Relaxed structures: CuCd2InS4

Films of CuCd2InS4 with (100) faces were cut to different thicknesses. Each has the bulk's composition, and bare surfaces. Indices refer to the conventional cell of the ordered crystal (I-42m). On the tetragonal axes of the simpler crystal in which Cu and In aren't told apart, (100) is of the type {110}. The in-plane lattice was held at the bulk's, and all atoms relaxed.

CuCd2InS4 (I-42m), relaxed in PBEsol (Quantum ESPRESSO):
{"group": "I-42m", "cell": {"a": 5.626, "c": 11.421}, "sites": [["Cd", "4d", 0, 0.5, 0.25], ["Cu", "2a", 0, 0, 0], ["In", "2b", 0, 0, 0.5], ["S", "8i", 0.2349, 0.2349, 0.885]]}

The (100) surface of CuCd2InS4 (I-42m), 5.6 Å film, relaxed in r2SCAN (VASP):
16
Lattice="11.5277 0 0 0 5.6837 0 0 0 18.4715" pbc="T T F"
S 6.33 0.908 6.472
S 5.197 4.775 6.472
In 0 2.842 7.219
Cu 5.764 2.842 7.893
Cd 7.996 0.41 8.187
Cd 3.532 5.273 8.187
S 10.16 1.192 9.06
S 1.368 4.492 9.06
S 4.396 1.65 9.412
S 7.132 4.034 9.412
Cd 2.232 2.432 10.285
Cd 9.296 3.252 10.285
Cu 0 0 10.578
In 5.764 0 11.252
S 0.566 1.934 11.999
S 10.961 3.75 11.999

The (100) surface of CuCd2InS4 (I-42m), 5.6 Å film, relaxed in PBEsol (Quantum ESPRESSO):
16
Lattice="11.4205 0 0 0 5.6264 0 0 0 18.4715" pbc="T T F"
S 6.279 0.913 6.492
S 5.142 4.713 6.492
In 0 2.813 7.284
Cu 5.71 2.813 7.865
Cd 7.923 0.421 8.203
Cd 3.497 5.205 8.203
S 10.069 1.16 9.098
S 1.351 4.466 9.098
S 4.359 1.653 9.373
S 7.062 3.973 9.373
Cd 2.213 2.392 10.269
Cd 9.207 3.234 10.269
Cu 0 0 10.607
In 5.71 0 11.188
S 0.569 1.9 11.979
S 10.852 3.726 11.979

The (100) surface of CuCd2InS4 (I-42m), 8.5 Å film, relaxed in r2SCAN (VASP):
24
Lattice="11.5277 0 0 0 5.6837 0 0 0 21.2911" pbc="T T F"
S 6.351 0.891 6.473
S 5.177 4.793 6.473
In 0 2.842 7.254
Cu 5.764 2.842 7.918
Cd 8.168 0.457 8.09
Cd 3.36 5.227 8.09
S 10.258 1.291 9.125
S 1.27 4.392 9.125
S 4.337 1.574 9.282
S 7.191 4.11 9.282
Cu 0 0 10.646
In 5.764 0 10.646
Cd 2.532 2.842 10.646
Cd 8.995 2.842 10.646
S 7.191 1.574 12.009
S 4.337 4.11 12.009
S 1.27 1.291 12.166
S 10.258 4.392 12.166
Cd 3.36 0.457 13.201
Cd 8.168 5.227 13.201
Cu 5.764 2.842 13.373
In 0 2.842 14.038
S 5.177 0.891 14.818
S 6.351 4.793 14.818

The (100) surface of CuCd2InS4 (I-42m), 8.5 Å film, relaxed in PBEsol (Quantum ESPRESSO):
24
Lattice="11.4205 0 0 0 5.6264 0 0 0 21.2911" pbc="T T F"
S 6.297 0.897 6.531
S 5.123 4.729 6.531
In 0 2.813 7.273
Cu 5.71 2.813 7.928
Cd 8.09 0.459 8.145
Cd 3.33 5.167 8.145
S 10.179 1.269 9.146
S 1.241 4.357 9.146
S 4.293 1.582 9.285
S 7.127 4.045 9.285
Cu 0 0 10.646
In 5.71 0 10.646
Cd 2.498 2.813 10.646
Cd 8.923 2.813 10.646
S 7.127 1.582 12.006
S 4.293 4.045 12.006
S 1.241 1.269 12.145
S 10.179 4.357 12.145
Cd 3.33 0.459 13.146
Cd 8.09 5.167 13.146
Cu 5.71 2.813 13.363
In 0 2.813 14.018
S 5.123 0.897 14.76
S 6.297 4.729 14.76

The (100) surface of CuCd2InS4 (I-42m), 11.3 Å film, relaxed in r2SCAN (VASP):
32
Lattice="11.5277 0 0 0 5.6837 0 0 0 24.1107" pbc="T T F"
S 6.359 0.887 6.371
S 5.168 4.797 6.371
In 0 2.842 7.33
Cu 5.764 2.842 7.802
Cd 8.121 0.438 8.034
Cd 3.407 5.246 8.034
S 10.15 1.297 9.138
S 1.377 4.386 9.138
S 4.408 1.568 9.242
S 7.12 4.116 9.242
Cu 0 0 10.495
In 5.764 0 10.686
Cd 8.747 2.757 10.675
Cd 2.781 2.927 10.675
S 1.297 1.333 11.939
S 10.231 4.351 11.939
S 7.061 1.509 12.171
S 4.467 4.175 12.171
Cd 2.983 0.085 13.435
In 0 2.842 13.425
Cd 8.545 5.599 13.435
Cu 5.764 2.842 13.616
S 10.172 1.274 14.869
S 1.356 4.41 14.869
S 4.386 1.545 14.973
S 7.141 4.139 14.973
Cd 2.357 2.404 16.077
Cd 9.171 3.28 16.077
Cu 0 0 16.309
In 5.764 0 16.781
S 0.595 1.955 17.74
S 10.932 3.728 17.74

The (100) surface of CuCd2InS4 (I-42m), 11.3 Å film, relaxed in PBEsol (Quantum ESPRESSO):
32
Lattice="11.4205 0 0 0 5.6264 0 0 0 24.1107" pbc="T T F"
S 6.307 0.892 6.431
S 5.113 4.734 6.431
In 0 2.813 7.37
Cu 5.71 2.813 7.813
Cd 8.05 0.439 8.084
Cd 3.371 5.187 8.084
S 10.069 1.276 9.176
S 4.364 1.575 9.242
S 7.056 4.052 9.242
S 1.351 4.35 9.176
Cu 0 0 10.527
In 5.71 0 10.685
Cd 8.668 2.734 10.685
Cd 2.752 2.893 10.685
S 1.284 1.307 11.936
S 10.136 4.32 11.936
S 6.995 1.506 12.175
S 4.426 4.12 12.175
Cd 2.958 0.08 13.426
In 0 2.813 13.426
Cd 8.463 5.547 13.426
Cu 5.71 2.813 13.583
S 10.074 1.239 14.869
S 4.359 1.537 14.935
S 7.061 4.089 14.935
S 1.346 4.388 14.869
Cd 2.34 2.374 16.026
Cd 9.081 3.252 16.026
Cu 0 0 16.298
In 5.71 0 16.741
S 0.597 1.921 17.68
S 10.823 3.705 17.68

The (100) surface of CuCd2InS4 (I-42m), 14.1 Å film, relaxed in r2SCAN (VASP):
40
Lattice="11.5277 0 0 0 5.6837 0 0 0 26.9304" pbc="T T F"
S 6.357 0.888 6.364
S 5.171 4.796 6.364
In 0 2.842 7.277
Cu 5.764 2.842 7.797
Cd 8.108 0.441 8.036
Cd 3.419 5.242 8.036
S 10.16 1.302 9.1
S 1.368 4.381 9.1
S 4.426 1.555 9.256
S 7.102 4.129 9.256
Cu 0 0 10.465
Cd 8.781 2.789 10.631
Cd 2.746 2.895 10.631
In 5.764 0 10.738
S 1.258 1.335 11.936
S 10.269 4.349 11.936
S 7.143 1.506 12.151
S 4.384 4.178 12.151
Cd 2.809 0 13.465
Cd 8.719 0 13.465
In 0 2.842 13.465
Cu 5.764 2.842 13.465
S 4.384 1.506 14.78
S 7.143 4.178 14.78
S 10.269 1.335 14.994
S 1.258 4.349 14.994
In 5.764 0 16.192
Cd 2.746 2.789 16.299
Cd 8.781 2.895 16.299
Cu 0 0 16.465
S 7.102 1.555 17.675
S 4.426 4.129 17.675
S 1.368 1.302 17.83
S 10.16 4.381 17.83
Cd 3.419 0.441 18.894
Cd 8.108 5.242 18.894
Cu 5.764 2.842 19.133
In 0 2.842 19.653
S 5.171 0.888 20.566
S 6.357 4.796 20.566

The (100) surface of CuCd2InS4 (I-42m), 14.1 Å film, relaxed in PBEsol (Quantum ESPRESSO):
40
Lattice="11.4205 0 0 0 5.6264 0 0 0 26.9304" pbc="T T F"
S 6.303 0.895 6.439
S 5.118 4.731 6.439
In 0 2.813 7.328
Cu 5.71 2.813 7.831
Cd 8.035 0.446 8.102
Cd 3.386 5.18 8.102
S 10.077 1.286 9.148
S 1.344 4.34 9.148
S 4.379 1.562 9.269
S 7.041 4.064 9.269
Cu 0 0 10.489
In 5.71 0 10.743
Cd 8.7 2.761 10.661
Cd 2.72 2.865 10.661
S 1.245 1.304 11.935
S 10.175 4.322 11.935
S 7.074 1.502 12.17
S 4.347 4.125 12.17
Cd 2.786 0 13.465
Cd 8.634 0 13.465
In 0 2.813 13.465
Cu 5.71 2.813 13.465
S 4.347 1.502 14.76
S 7.074 4.125 14.76
S 10.175 1.304 14.995
S 1.245 4.322 14.995
In 5.71 0 16.187
Cd 2.72 2.761 16.269
Cd 8.7 2.865 16.269
Cu 0 0 16.441
S 7.041 1.562 17.661
S 4.379 4.064 17.661
S 1.344 1.286 17.782
S 10.077 4.34 17.782
Cd 3.386 0.446 18.828
Cd 8.035 5.18 18.828
Cu 5.71 2.813 19.099
In 0 2.813 19.602
S 5.118 0.895 20.492
S 6.303 4.731 20.492
